Relaxed structures from a DFT study of Al at the coincidence interface of Rh(111) with O-terminated α-quartz SiO2(0001)

They can include metastable forms and reference structures, such as a clean host or a free molecule. Learned potentials proposed many of the starting structures, and made any amorphous part.

A periodic cell (AlO48Rh91Si20), relaxed in r2SCAN with the first 25 atoms held:
160
Lattice="9.4058 2.3273 0 -6.7184 6.982 0 1.2485 0.1723 25.9086" pbc="T T T"
Si 6.759 2.801 22.11
Si -1.368 5.138 22.058
Si 3.538 5.823 22.062
Si 2.086 1.313 22.208
O 3.373 4.377 22.746
O -1.417 3.805 22.944
O 6.399 4.162 22.872
O -1.533 6.417 23.088
O -4.511 6.906 23.083
O 6.554 1.607 23.213
O 1.36 2.375 23.244
O 3.611 6.901 23.314
Rh -2.983 6.443 24.559
Rh 3.714 4.147 24.734
Rh -0.254 1.803 24.829
Rh 5.121 1.808 24.815
Rh 1.062 4.144 24.845
Rh 6.403 4.155 24.824
Rh -0.327 6.392 24.82
Rh 5.032 6.444 24.834
Rh 1.053 8.769 24.837
Rh 3.719 8.832 24.817
Rh 2.431 1.874 24.937
Rh -1.655 4.065 24.865
Rh 2.333 6.461 24.858
Rh 2.505 0.868 1.044
Rh 3.823 3.2 1.035
Rh 6.518 3.21 1.039
Rh -0.22 5.517 1.03
Rh 5.14 5.527 1.047
Rh 1.152 7.865 1.047
Rh -0.195 0.853 1.105
Rh -1.565 3.201 1.107
Rh 1.153 3.206 1.112
Rh -2.924 5.522 1.054
Rh 2.476 5.518 1.112
Rh -1.549 7.834 1.117
Rh 3.842 7.856 1.062
Rh 7.852 2.397 3.242
Rh -4.244 4.743 3.243
Rh -0.207 2.404 3.268
Rh 2.482 2.403 3.258
Rh 5.172 2.399 3.272
Rh -1.564 4.723 3.281
Rh 1.132 4.739 3.267
Rh 3.823 4.726 3.252
Rh 6.511 4.723 3.267
Rh -0.213 7.05 3.254
Rh -5.58 7.057 3.257
Rh -2.886 7.055 3.288
Rh 2.476 7.053 3.288
Rh 1.135 1.629 5.462
Rh 3.818 1.626 5.469
Rh 6.504 1.631 5.458
Rh -2.911 3.948 5.464
Rh -0.215 3.956 5.456
Rh 2.474 3.954 5.461
Rh 5.16 3.954 5.453
Rh 7.852 3.951 5.457
Rh -4.245 6.287 5.468
Rh -1.552 6.274 5.473
Rh 1.137 6.289 5.459
Rh 3.818 6.285 5.461
Rh 2.477 8.612 5.46
Rh -0.201 5.516 7.638
Rh 5.157 5.511 7.637
Rh -0.213 0.856 7.652
Rh 2.461 0.855 7.67
Rh -1.55 3.17 7.663
Rh 1.122 3.19 7.665
Rh 3.806 3.184 7.656
Rh 6.508 3.176 7.665
Rh -2.898 5.498 7.659
Rh 2.467 5.499 7.675
Rh -1.559 7.837 7.664
Rh 1.137 7.838 7.652
Rh 3.805 7.831 7.676
Rh 5.137 2.418 9.805
Rh -1.544 4.683 9.85
Rh 6.49 4.709 9.835
Rh -5.578 7.037 9.847
Rh -2.912 7.041 9.807
Rh -0.213 7.058 9.813
Rh 5.156 7.054 9.814
Rh -0.207 2.394 9.859
Rh 2.446 2.418 9.918
Rh 7.84 2.392 9.889
Rh 1.155 4.733 9.893
Rh 3.768 4.723 9.851
Rh 2.478 7.045 9.929
Rh 3.818 1.608 11.917
Rh -2.909 3.952 11.929
Rh 5.135 3.954 11.935
Rh -1.558 6.231 11.896
Rh 1.123 1.581 12.02
Rh 6.46 1.693 11.99
Rh -0.157 3.978 12
Rh 7.831 4.013 12.029
Rh 3.807 6.283 12.024
Rh 1.094 6.401 12.042
Rh 2.47 8.608 12.036
Rh -4.21 6.288 12.066
Al 2.533 3.89 12.657
O 5.402 5.96 13.636
O 4.989 1.427 13.726
O 9.826 2.527 13.716
O 1.202 4.222 13.818
O 3.785 3.685 13.922
O 7.954 4.365 13.997
O 0.344 6.688 14.142
O -3.726 6.186 14.257
Rh -1.7 6.529 14.33
Si 4.395 2.522 14.839
Si 8.974 3.413 14.798
Si -3.63 4.651 14.83
Si 1.135 5.474 14.869
O -2.016 4.705 15.331
O 2.594 6.015 15.296
O 0.717 1.882 15.624
O 5.617 3.095 15.695
O 3.35 1.738 15.785
O 8.172 2.5 15.893
O 0.408 4.978 16.229
O 4.996 6.506 16.153
Si 1.954 1.541 16.592
Si 3.506 6.083 16.626
Si 6.768 2.54 16.684
Si -1.092 4.697 16.723
O -4.893 7.029 17.198
O -0.359 8.039 17.169
O -1.227 3.248 17.366
O 3.46 4.658 17.378
O 3.019 7.22 17.656
O 1.932 2.56 17.836
O -1.539 5.843 17.776
O 6.776 3.491 17.984
Si 3.748 8.492 18.341
Si -0.951 7.22 18.434
Si 2.615 3.848 18.503
Si 7.348 4.874 18.564
O 6.158 5.854 18.992
O 9.282 2.336 19.057
O 1.432 4.731 19.132
O -2.16 7.997 19.177
O 0.239 6.981 19.499
O 4.806 8.023 19.459
O 3.617 3.412 19.68
O -1.082 2.294 19.824
Si 5.697 6.877 20.153
Si 4.369 2.148 20.337
Si 9.105 3.3 20.342
Si 1.044 5.809 20.268
O 5.83 2.608 20.81
O 1.174 1.294 20.882
O -2.455 5.263 20.87
O 2.362 6.313 21.044
O 4.899 6.013 21.232
O 0.089 5.167 21.378
O 3.565 1.62 21.634
O 8.282 2.653 21.563

A periodic cell (AlO48Rh92Si20), relaxed in r2SCAN with the first 25 atoms held:
161
Lattice="9.4058 2.3273 0 -6.7184 6.982 0 1.2485 0.1723 25.9086" pbc="T T T"
Si 6.759 2.801 22.11
Si -1.368 5.138 22.058
Si 3.538 5.823 22.062
Si 2.086 1.313 22.208
O 3.373 4.377 22.746
O -1.417 3.805 22.944
O 6.399 4.162 22.872
O -1.533 6.417 23.088
O -4.511 6.906 23.083
O 6.554 1.607 23.213
O 1.36 2.375 23.244
O 3.611 6.901 23.314
Rh -2.983 6.443 24.559
Rh 3.714 4.147 24.734
Rh -0.254 1.803 24.829
Rh 5.121 1.808 24.815
Rh 1.062 4.144 24.845
Rh 6.403 4.155 24.824
Rh -0.327 6.392 24.82
Rh 5.032 6.444 24.834
Rh 1.053 8.769 24.837
Rh 3.719 8.832 24.817
Rh 2.431 1.874 24.937
Rh -1.655 4.065 24.865
Rh 2.333 6.461 24.858
Rh 2.53 0.866 1.032
Rh 3.847 3.199 1.027
Rh 6.541 3.211 1.031
Rh -2.899 5.52 1.044
Rh -0.198 5.514 1.022
Rh 5.163 5.525 1.038
Rh 1.176 7.864 1.037
Rh 3.869 7.855 1.049
Rh -0.169 0.849 1.096
Rh -1.538 3.198 1.097
Rh 1.181 3.205 1.102
Rh 2.502 5.517 1.102
Rh -1.523 7.834 1.107
Rh 2.538 2.399 3.232
Rh 7.902 2.394 3.227
Rh -4.19 4.739 3.223
Rh 1.187 4.735 3.248
Rh 3.875 4.724 3.237
Rh 6.567 4.722 3.25
Rh -0.16 7.046 3.235
Rh -5.528 7.052 3.236
Rh -0.152 2.399 3.253
Rh 5.225 2.394 3.259
Rh -1.507 4.72 3.259
Rh -2.833 7.05 3.266
Rh 2.53 7.052 3.269
Rh 1.218 1.62 5.436
Rh 3.894 1.62 5.445
Rh 6.581 1.625 5.431
Rh -2.829 3.949 5.434
Rh -0.135 3.946 5.431
Rh 2.554 3.945 5.432
Rh 5.238 3.953 5.428
Rh 7.932 3.951 5.432
Rh -4.166 6.274 5.441
Rh -1.48 6.27 5.438
Rh 1.217 6.279 5.429
Rh 3.897 6.276 5.435
Rh 2.56 8.604 5.433
Rh -0.102 0.845 7.603
Rh 2.577 0.842 7.639
Rh -1.449 3.171 7.64
Rh 1.23 3.174 7.627
Rh 3.901 3.178 7.619
Rh 6.612 3.172 7.619
Rh -2.79 5.498 7.641
Rh -0.104 5.501 7.587
Rh 2.573 5.509 7.646
Rh 5.258 5.51 7.605
Rh -1.453 7.823 7.638
Rh 1.238 7.827 7.61
Rh 3.918 7.837 7.648
Rh 5.261 2.431 9.748
Rh -0.074 2.406 9.812
Rh 2.61 2.376 9.84
Rh 8.012 2.423 9.761
Rh -1.432 4.711 9.832
Rh 1.283 4.695 9.799
Rh 3.937 4.727 9.793
Rh 6.638 4.717 9.78
Rh -2.782 7.037 9.82
Rh -0.081 7.001 9.763
Rh 5.28 7.057 9.787
Rh -5.46 7.038 9.868
Rh 2.61 7.056 9.883
Rh 6.652 1.629 11.753
Rh 5.334 3.93 11.905
Rh -2.754 3.955 11.912
Rh 1.272 6.256 11.938
Rh 1.274 1.618 11.951
Rh 4.014 1.602 11.95
Rh -0.033 3.943 11.951
Rh 2.696 3.895 12.037
Rh 8.002 3.995 11.971
Rh -1.451 6.283 11.984
Rh 3.963 6.29 11.972
Rh 2.566 8.616 12.047
Rh -4.14 6.281 12.061
O 0.838 5.021 13.561
O 5.513 5.749 13.596
O -0.874 2.171 13.909
O 3.335 3.811 14.009
O 4.806 1.577 14.062
Al 0.117 8.532 14.081
O 1.989 8.808 14.131
O -3.956 6.016 14.201
Rh -2.008 6.577 14.526
Si 5.663 6.822 14.784
Si 3.754 2.574 14.896
Si 8.599 3.264 14.896
Si 0.923 5.714 14.992
O -0.054 7.027 14.962
O 2.52 1.644 15.373
O -2.166 4.678 15.356
O 2.378 6.217 15.418
O 7.015 2.877 15.458
O 0.337 4.736 16.139
O 4.862 6.349 16.093
O 0.1 1.147 16.186
O 4.594 2.94 16.245
Si 1.628 1.352 16.675
Si -1.168 4.642 16.691
Si 3.37 6.132 16.679
Si 6.07 2.697 16.816
O -0.464 8.184 17.339
O -1.338 3.221 17.375
O -4.698 6.961 17.428
O 3.203 4.749 17.453
O 1.764 2.544 17.733
O -1.5 5.839 17.721
O 3.038 7.289 17.741
O 6.464 3.665 18.003
Si 2.488 3.758 18.495
Si -0.959 7.17 18.49
Si 3.754 8.512 18.494
Si 7.209 4.955 18.599
O 9.265 2.449 19.039
O 6.08 6.022 18.974
O 1.318 4.528 19.273
O -2.168 7.83 19.322
O 0.305 6.898 19.445
O 3.602 3.259 19.54
O 4.666 8.069 19.734
O 8.179 4.638 19.846
Si 5.661 6.919 20.245
Si 1.056 5.745 20.291
Si 4.366 2.096 20.351
Si 9.069 3.372 20.353
O 5.818 2.609 20.802
O 1.143 1.379 20.886
O -2.431 5.276 20.861
O 2.415 6.271 20.972
O 4.949 5.965 21.299
O 0.114 5.222 21.458
O 8.28 2.659 21.557
O 3.561 1.64 21.663

A periodic cell (O48Rh92Si20), relaxed in r2SCAN with the first 25 atoms held:
160
Lattice="9.4058 2.3273 0 -6.7184 6.982 0 1.2485 0.1723 25.9086" pbc="T T T"
Si 6.759 2.801 22.11
Si -1.368 5.138 22.058
Si 3.538 5.823 22.062
Si 2.086 1.313 22.208
O 3.373 4.377 22.746
O -1.417 3.805 22.944
O 6.399 4.162 22.872
O -1.533 6.417 23.088
O -4.511 6.906 23.083
O 6.554 1.607 23.213
O 1.36 2.375 23.244
O 3.611 6.901 23.314
Rh -2.983 6.443 24.559
Rh 3.714 4.147 24.734
Rh -0.254 1.803 24.829
Rh 5.121 1.808 24.815
Rh 1.062 4.144 24.845
Rh 6.403 4.155 24.824
Rh -0.327 6.392 24.82
Rh 5.032 6.444 24.834
Rh 1.053 8.769 24.837
Rh 3.719 8.832 24.817
Rh 2.431 1.874 24.937
Rh -1.655 4.065 24.865
Rh 2.333 6.461 24.858
Rh 2.508 0.866 1.041
Rh 3.826 3.199 1.035
Rh 6.52 3.209 1.038
Rh -2.921 5.521 1.049
Rh -0.216 5.515 1.029
Rh 5.142 5.526 1.046
Rh 1.155 7.862 1.046
Rh -0.192 0.85 1.103
Rh -1.562 3.198 1.104
Rh 1.157 3.203 1.111
Rh 2.479 5.516 1.111
Rh -1.545 7.834 1.114
Rh 3.844 7.854 1.058
Rh 7.857 2.393 3.241
Rh -4.237 4.74 3.234
Rh -0.201 2.4 3.265
Rh 2.489 2.397 3.255
Rh 5.178 2.395 3.272
Rh -1.556 4.72 3.272
Rh 1.139 4.733 3.266
Rh 3.832 4.723 3.252
Rh 6.519 4.719 3.267
Rh -0.206 7.047 3.251
Rh 2.483 7.048 3.286
Rh -5.576 7.052 3.251
Rh -2.879 7.051 3.279
Rh 1.144 1.62 5.46
Rh 3.823 1.621 5.466
Rh 6.513 1.624 5.458
Rh -2.9 3.947 5.453
Rh 2.483 3.946 5.455
Rh 5.169 3.948 5.453
Rh 7.862 3.946 5.456
Rh -0.205 3.952 5.45
Rh -4.238 6.278 5.457
Rh -1.548 6.275 5.458
Rh 1.148 6.283 5.457
Rh 3.828 6.278 5.456
Rh 2.488 8.603 5.459
Rh -0.207 0.844 7.647
Rh -0.195 5.516 7.622
Rh 5.168 5.506 7.631
Rh 2.474 0.848 7.669
Rh -1.544 3.169 7.651
Rh 1.133 3.178 7.654
Rh 3.824 3.172 7.658
Rh 6.518 3.168 7.661
Rh -2.888 5.495 7.651
Rh 2.485 5.495 7.669
Rh -1.547 7.829 7.66
Rh 1.149 7.832 7.657
Rh 3.823 7.834 7.673
Rh -0.204 2.39 9.806
Rh 5.177 2.394 9.813
Rh -1.548 4.705 9.829
Rh 1.172 4.704 9.833
Rh 3.827 4.714 9.821
Rh 6.513 4.694 9.841
Rh -2.897 7.037 9.812
Rh -0.188 7.036 9.831
Rh 5.174 7.055 9.811
Rh 2.472 2.375 9.896
Rh 7.869 2.368 9.879
Rh -5.572 7.034 9.899
Rh 2.504 7.046 9.895
Rh 3.831 1.587 11.921
Rh -2.865 3.944 11.936
Rh -0.209 3.97 11.944
Rh 1.09 1.63 12.039
Rh 6.504 1.622 12.004
Rh 5.185 3.941 11.962
Rh 7.844 3.965 11.982
Rh -1.567 6.256 11.951
Rh 1.136 6.278 11.964
Rh 3.88 6.305 11.997
Rh -4.225 6.285 12.098
Rh 2.498 8.57 12.074
Rh 2.506 3.929 12.153
O 1.098 4.835 13.529
O -0.416 1.918 13.642
O 5.558 5.881 13.668
O 4.828 1.493 13.767
O 3.766 3.814 13.773
O 2.641 8.667 14.055
O -3.803 6.142 14.218
Rh -1.803 6.619 14.41
O 0.134 7.023 14.596
Si 4.047 2.572 14.761
Si 8.887 3.044 14.77
Si -3.619 4.632 14.835
Si 1.06 5.754 14.903
O -2.017 4.749 15.346
O 2.566 6.112 15.328
O 2.772 1.799 15.364
O 7.401 2.93 15.395
O 0.349 1.231 16.025
O 4.946 3.005 16.012
O 0.457 4.838 16.11
O 5.002 6.484 16.147
Si 1.817 1.447 16.616
Si 6.406 2.688 16.625
Si 3.49 6.177 16.641
Si -1.031 4.71 16.696
O -0.301 8.169 17.211
O -1.205 3.296 17.392
O -4.58 7.053 17.417
O 3.398 4.81 17.472
O 3.063 7.391 17.604
O 1.889 2.639 17.686
O -1.408 5.903 17.714
O 6.643 3.635 17.901
Si -0.875 7.272 18.422
Si 3.821 8.565 18.41
Si 2.568 3.859 18.474
Si 7.299 4.946 18.544
O 9.327 2.467 19.004
O 6.137 5.967 18.962
O 1.366 4.67 19.167
O -2.114 7.968 19.194
O 0.314 7.008 19.482
O 3.575 3.347 19.618
O 4.699 8.024 19.638
O 8.225 4.638 19.833
Si 5.677 6.885 20.202
Si 4.364 2.135 20.323
Si 9.082 3.355 20.331
Si 1.05 5.805 20.267
O 5.806 2.633 20.818
O 1.141 1.358 20.899
O -2.461 5.272 20.885
O 2.387 6.294 21.017
O 4.928 5.96 21.266
O 0.09 5.207 21.395
O 8.272 2.647 21.534
O 3.56 1.605 21.62

A periodic cell (AlO48Rh92Si20), relaxed in r2SCAN with the first 25 atoms held:
161
Lattice="9.4058 2.3273 0 -6.7184 6.982 0 1.2485 0.1723 25.9086" pbc="T T T"
Si 6.759 2.801 22.11
Si -1.368 5.138 22.058
Si 3.538 5.823 22.062
Si 2.086 1.313 22.208
O 3.373 4.377 22.746
O -1.417 3.805 22.944
O 6.399 4.162 22.872
O -1.533 6.417 23.088
O -4.511 6.906 23.083
O 6.554 1.607 23.213
O 1.36 2.375 23.244
O 3.611 6.901 23.314
Rh -2.983 6.443 24.559
Rh 3.714 4.147 24.734
Rh -0.254 1.803 24.829
Rh 5.121 1.808 24.815
Rh 1.062 4.144 24.845
Rh 6.403 4.155 24.824
Rh -0.327 6.392 24.82
Rh 5.032 6.444 24.834
Rh 1.053 8.769 24.837
Rh 3.719 8.832 24.817
Rh 2.431 1.874 24.937
Rh -1.655 4.065 24.865
Rh 2.333 6.461 24.858
Rh 2.527 0.877 1.038
Rh 3.841 3.206 1.03
Rh 6.536 3.219 1.033
Rh -2.904 5.53 1.044
Rh -0.201 5.524 1.026
Rh 5.158 5.535 1.042
Rh 1.171 7.874 1.04
Rh -0.175 0.861 1.1
Rh -1.543 3.209 1.098
Rh 1.176 3.216 1.103
Rh 2.498 5.528 1.107
Rh -1.527 7.845 1.109
Rh 3.863 7.866 1.05
Rh 2.524 2.418 3.241
Rh 7.894 2.413 3.233
Rh 3.867 4.742 3.245
Rh -4.2 4.757 3.225
Rh -5.539 7.073 3.245
Rh -0.17 7.067 3.241
Rh -0.165 2.421 3.258
Rh 5.215 2.414 3.265
Rh -1.517 4.742 3.265
Rh 6.557 4.74 3.251
Rh 1.178 4.755 3.256
Rh -2.845 7.072 3.267
Rh 2.521 7.069 3.277
Rh 1.199 1.649 5.444
Rh 6.568 1.653 5.443
Rh -2.841 3.977 5.436
Rh -0.154 3.982 5.441
Rh 2.538 3.976 5.437
Rh 5.226 3.978 5.438
Rh 7.916 3.976 5.442
Rh -4.182 6.301 5.439
Rh -1.496 6.302 5.444
Rh 1.198 6.312 5.445
Rh 3.882 6.308 5.448
Rh 2.541 8.636 5.446
Rh 3.882 1.648 5.453
Rh -0.132 0.883 7.64
Rh 2.547 0.885 7.638
Rh -1.472 3.208 7.641
Rh 1.2 3.221 7.623
Rh 3.898 3.21 7.634
Rh 6.595 3.207 7.639
Rh -2.815 5.536 7.636
Rh -0.118 5.549 7.624
Rh 5.247 5.541 7.61
Rh 1.22 7.871 7.632
Rh 3.893 7.856 7.646
Rh 2.553 5.539 7.654
Rh -1.472 7.867 7.651
Rh -0.109 2.44 9.822
Rh 2.592 2.435 9.807
Rh 5.271 2.461 9.813
Rh -1.454 4.737 9.834
Rh 1.235 4.784 9.827
Rh 3.936 4.783 9.773
Rh 6.635 4.757 9.8
Rh -5.484 7.053 9.83
Rh -2.82 7.086 9.796
Rh -0.116 7.097 9.795
Rh 5.265 7.095 9.797
Rh 7.967 2.43 9.861
Rh 2.579 7.085 9.906
Rh 1.278 1.679 11.904
Rh 3.927 1.693 11.939
Rh -2.772 3.991 11.934
Rh 2.625 4.028 11.915
Rh 5.29 4.001 11.923
Rh -1.475 6.296 11.886
Rh 6.598 1.706 11.951
Rh -0.073 4.041 12.004
Rh 7.995 4.015 12.031
Rh 3.935 6.33 11.994
Rh 1.187 6.396 12.037
Rh 2.607 8.666 12.038
Rh -4.148 6.336 12.061
O 5.479 5.838 13.619
O 4.83 1.457 13.798
O 8.212 4.147 14.032
O 2.716 8.686 14.036
Al 1.543 2.736 14.06
O 0.64 4.228 14.119
O -3.806 6.11 14.231
O 0.254 6.815 14.19
Rh -1.788 6.527 14.323
O 3.115 3.288 14.616
Si 8.983 3.001 14.835
Si 5.721 6.904 14.814
Si 0.941 5.592 14.977
Si 4.302 2.335 15.095
O 2.471 5.963 15.311
O 1.025 1.54 15.388
O -2.091 4.694 15.377
O 5.599 3.041 15.727
O 4.89 6.434 16.109
O 3.602 1.301 16.165
O 8.209 2.596 16.196
O 0.289 5.191 16.414
Si 3.414 5.995 16.615
Si 2.071 1.29 16.695
Si 6.716 2.549 16.804
Si -1.204 4.731 16.79
O 3.395 4.556 17.347
O -5.024 6.85 17.279
O -0.396 8.039 17.256
O -1.25 3.245 17.38
O 2.943 7.068 17.733
O 1.853 2.474 17.757
O -1.71 5.842 17.851
O 6.646 3.528 18.074
Si 3.622 8.346 18.443
Si 2.552 3.755 18.476
Si -1.008 7.178 18.483
Si 7.327 4.884 18.596
O 6.162 5.893 19.015
O 9.183 2.246 19.123
O 1.378 4.619 19.142
O -2.192 7.952 19.256
O 0.216 6.896 19.494
O 3.571 3.34 19.641
O 4.708 7.97 19.561
O -1.069 2.277 19.822
Si 5.689 6.872 20.201
Si 1.042 5.739 20.26
Si 4.363 2.142 20.366
Si 9.099 3.281 20.364
O 5.83 2.62 20.804
O 1.186 1.272 20.863
O -2.46 5.285 20.877
O 2.382 6.262 20.991
O 4.93 5.976 21.277
O 0.099 5.138 21.399
O 8.292 2.663 21.604
O 3.571 1.647 21.676

A periodic cell (O48Rh92Si20), relaxed in r2SCAN with the first 25 atoms held:
160
Lattice="9.4058 2.3273 0 -6.7184 6.982 0 1.2485 0.1723 25.9086" pbc="T T T"
Si 6.759 2.801 22.11
Si -1.368 5.138 22.058
Si 3.538 5.823 22.062
Si 2.086 1.313 22.208
O 3.373 4.377 22.746
O -1.417 3.805 22.944
O 6.399 4.162 22.872
O -1.533 6.417 23.088
O -4.511 6.906 23.083
O 6.554 1.607 23.213
O 1.36 2.375 23.244
O 3.611 6.901 23.314
Rh -2.983 6.443 24.559
Rh 3.714 4.147 24.734
Rh -0.254 1.803 24.829
Rh 5.121 1.808 24.815
Rh 1.062 4.144 24.845
Rh 6.403 4.155 24.824
Rh -0.327 6.392 24.82
Rh 5.032 6.444 24.834
Rh 1.053 8.769 24.837
Rh 3.719 8.832 24.817
Rh 2.431 1.874 24.937
Rh -1.655 4.065 24.865
Rh 2.333 6.461 24.858
Rh 2.516 0.874 1.046
Rh 3.833 3.205 1.038
Rh 6.527 3.214 1.04
Rh -0.21 5.521 1.031
Rh 5.149 5.53 1.047
Rh 1.162 7.868 1.048
Rh -0.183 0.856 1.106
Rh -1.554 3.204 1.105
Rh 1.166 3.211 1.111
Rh -2.913 5.528 1.054
Rh 2.487 5.524 1.115
Rh -1.537 7.841 1.119
Rh 3.853 7.861 1.061
Rh 7.875 2.406 3.244
Rh -4.222 4.751 3.24
Rh -0.184 2.413 3.266
Rh 2.504 2.411 3.256
Rh 5.195 2.408 3.278
Rh -1.542 4.732 3.277
Rh 1.154 4.747 3.271
Rh 3.846 4.736 3.26
Rh 6.536 4.732 3.265
Rh -5.558 7.065 3.261
Rh -2.864 7.063 3.289
Rh -0.19 7.059 3.256
Rh 2.5 7.062 3.292
Rh 1.168 1.643 5.462
Rh 3.852 1.643 5.471
Rh 6.539 1.644 5.462
Rh -2.876 3.964 5.457
Rh -0.18 3.971 5.457
Rh 2.51 3.969 5.463
Rh 5.194 3.969 5.458
Rh 7.886 3.965 5.46
Rh -4.213 6.296 5.47
Rh -1.52 6.292 5.465
Rh 1.175 6.301 5.468
Rh 3.85 6.295 5.47
Rh 2.512 8.624 5.469
Rh -0.158 5.53 7.639
Rh 5.207 5.532 7.639
Rh -0.17 0.874 7.656
Rh 2.504 0.869 7.663
Rh -1.502 3.192 7.66
Rh 1.166 3.207 7.659
Rh 3.849 3.201 7.67
Rh 6.553 3.198 7.662
Rh -2.854 5.514 7.658
Rh 2.515 5.523 7.707
Rh -1.513 7.848 7.664
Rh 1.183 7.857 7.657
Rh 3.854 7.855 7.688
Rh 5.214 2.431 9.8
Rh -2.862 7.062 9.807
Rh -0.157 7.067 9.811
Rh 5.211 7.074 9.824
Rh -0.171 2.405 9.857
Rh 2.525 2.415 9.857
Rh 7.895 2.397 9.891
Rh -1.487 4.703 9.851
Rh 1.21 4.745 9.906
Rh 3.841 4.747 9.864
Rh 6.545 4.724 9.854
Rh -5.538 7.056 9.891
Rh 2.526 7.065 9.94
Rh 3.874 1.619 11.92
Rh -2.813 3.974 11.95
Rh -1.527 6.265 11.894
Rh 1.207 1.643 11.971
Rh 6.521 1.686 11.987
Rh -0.143 3.995 12.037
Rh 5.202 3.979 11.958
Rh 7.899 3.988 12.027
Rh 3.914 6.356 12.033
Rh -4.175 6.334 12.096
Rh 1.125 6.402 12.069
Rh 2.545 8.651 12.053
Rh 2.515 4.031 12.22
O 5.458 6.015 13.628
O 5.101 1.419 13.72
O 3.961 3.713 13.738
O 1.148 4.068 13.788
O 7.969 4.063 13.986
O 2.745 8.785 13.996
O 0.408 6.597 14.129
O -3.689 6.242 14.269
Rh -1.639 6.528 14.335
Si 4.446 2.559 14.756
Si 8.927 3.078 14.836
Si -3.617 4.7 14.835
Si 1.171 5.34 14.829
O -2.003 4.704 15.324
O 2.634 5.842 15.281
O 0.772 1.616 15.425
O 3.355 1.794 15.66
O 5.601 3.142 15.702
O 8.128 2.511 16.134
O 4.999 6.531 16.136
O 0.421 4.874 16.193
Si 1.978 1.51 16.476
Si 3.515 6.08 16.611
Si -1.076 4.62 16.711
Si 6.664 2.556 16.773
O -4.797 7.051 17.223
O -0.522 8.048 17.181
O -1.267 3.159 17.322
O 3.514 4.71 17.456
O 1.888 2.625 17.638
O 3.011 7.276 17.568
O -1.491 5.753 17.789
O 6.637 3.487 18.087
Si 3.759 8.512 18.308
Si -0.964 7.151 18.449
Si 2.607 3.81 18.453
Si 7.315 4.861 18.574
O 9.297 2.365 19.025
O 6.175 5.899 18.988
O 1.432 4.66 19.147
O -2.161 7.856 19.273
O 0.296 6.952 19.439
O 4.765 8.007 19.46
O 3.581 3.27 19.607
O -1.086 2.298 19.817
Si 1.057 5.777 20.248
Si 5.685 6.889 20.158
Si 4.369 2.083 20.347
Si 9.108 3.304 20.326
O 5.813 2.596 20.819
O 1.175 1.296 20.88
O -2.479 5.276 20.893
O 2.364 6.292 21.034
O 4.898 6 21.228
O 0.076 5.174 21.358
O 8.276 2.652 21.544
O 3.571 1.619 21.67
